Relaxed point defects in Mg2GaPN4 (Pmn21)

Each is one defect in a periodic cell, named by the atoms that it adds and removes. Nearby atoms may have rearranged, and its site needn't be the most stable one. Unless it was free, the lattice is the bulk crystal's, which may come from another functional.

One N vacancy (Ga16Mg32N63P16, net moment 1 μB), relaxed in r2SCANh:
127
Lattice="-6.1291 0 10.124 6.1291 0 10.124 6.1291 11.2418 0" pbc="T T T"
Ga -0.014 1.99 2.516
Mg 1.56 4.621 2.472
P 3.063 7.505 2.469
Mg 4.571 10.277 2.535
N 1.703 1.065 2.962
N 4.422 6.68 2.979
N 3.069 3.42 3.111
N 3.047 9.024 3.1
N 0.005 3.697 3.365
N 6.122 9.306 3.377
Ga 3.07 3.634 5.038
P 0.008 3.744 5.007
Mg 1.515 6.578 5.033
Ga 3.056 9.252 5.033
P 6.123 9.357 5.013
Mg -1.521 0.961 5.075
Mg 1.525 0.962 5.051
Mg 4.605 6.586 5.065
N 1.37 4.57 5.508
N 4.768 4.572 5.519
N 4.758 10.184 5.512
N 7.488 10.189 5.505
N 0.006 2.212 5.613
N 6.127 7.829 5.626
N 3.07 1.932 5.9
N 3.052 7.558 5.903
P 3.072 1.882 7.535
P 3.056 7.513 7.541
P -3.053 1.901 7.561
Ga 0.012 1.992 7.553
Mg -1.518 4.664 7.592
Mg 1.558 4.669 7.586
Mg 4.586 4.673 7.603
Ga 0.003 7.62 7.558
Ga 6.128 7.609 7.562
Mg 1.541 10.303 7.604
Mg 4.584 10.284 7.598
Mg 7.671 10.277 7.586
N 1.71 1.048 8.034
N -1.69 1.06 8.045
N 4.442 1.066 8.043
N 1.696 6.684 8.045
N 4.422 6.686 8.037
N 3.071 3.407 8.14
N 7.828 6.67 8.06
N 3.058 9.043 8.15
N -3.035 3.43 8.169
N 9.194 9.036 8.152
N 0.029 3.677 8.435
N -0.003 9.312 8.437
N 6.129 9.3 8.436
N 6.145 3.737 8.495
Mg 1.522 0.939 10.118
Mg -4.605 1.022 10.14
Mg -1.522 0.985 10.131
Mg 4.613 0.964 10.126
Ga 3.024 3.597 10.077
P 0.055 3.733 10.073
Ga -2.985 3.768 10.12
P 6.033 3.807 10.142
Mg 7.683 6.538 10.143
Mg -1.518 6.581 10.125
Mg 1.517 6.579 10.13
Mg 4.58 6.593 10.119
Ga 3.056 9.267 10.085
P 6.129 9.347 10.071
Ga 9.194 9.259 10.083
P 0 9.37 10.073
N -1.236 4.601 10.596
N 1.41 4.556 10.566
N 4.62 4.579 10.577
N 1.361 10.217 10.562
N 4.766 10.185 10.57
N 7.491 10.175 10.574
N 10.891 10.196 10.573
N 0.025 2.203 10.684
N 6.112 2.251 10.715
N 0.002 7.843 10.685
N 6.133 7.807 10.674
N 3.06 1.912 10.977
N -3.057 2.016 10.967
N 3.053 7.582 10.971
N 9.201 7.578 10.963
P -3.059 1.905 12.602
P 3.059 1.877 12.613
Ga 0.009 1.996 12.617
P 3.054 7.516 12.604
Ga -0.007 7.617 12.616
Ga 6.114 7.611 12.609
Mg 1.536 10.288 12.649
Mg -1.54 4.667 12.652
Mg 1.546 4.657 12.65
Mg 4.559 4.667 12.667
Mg 4.579 10.284 12.655
Mg 7.666 10.28 12.657
N 7.815 6.646 13.046
N 4.425 1.05 13.117
N -1.697 1.063 13.088
N 1.695 1.051 13.116
N 1.691 6.678 13.096
N 4.418 6.684 13.103
N 3.059 3.403 13.227
N 3.055 9.041 13.222
N 0.001 3.683 13.51
N 6.124 9.298 13.499
P 0.003 3.741 15.145
P 6.125 9.356 15.136
Mg -1.509 0.966 15.182
Mg 1.52 0.969 15.202
Ga 3.067 3.628 15.157
Mg 1.514 6.583 15.18
Mg 4.603 6.587 15.189
Ga 3.058 9.25 15.154
N 1.37 4.57 15.639
N 4.77 4.569 15.626
N 4.759 10.187 15.629
N 7.486 10.191 15.637
N 6.129 7.827 15.744
N 0.003 2.22 15.772
N 3.068 1.945 16.047
N 3.054 7.558 16.038
Ga 0.008 2.024 17.713
Mg 1.57 4.66 17.717
P 3.066 7.505 17.675
Mg 4.584 10.289 17.714
N 1.703 1.082 18.181
N 4.434 6.68 18.163
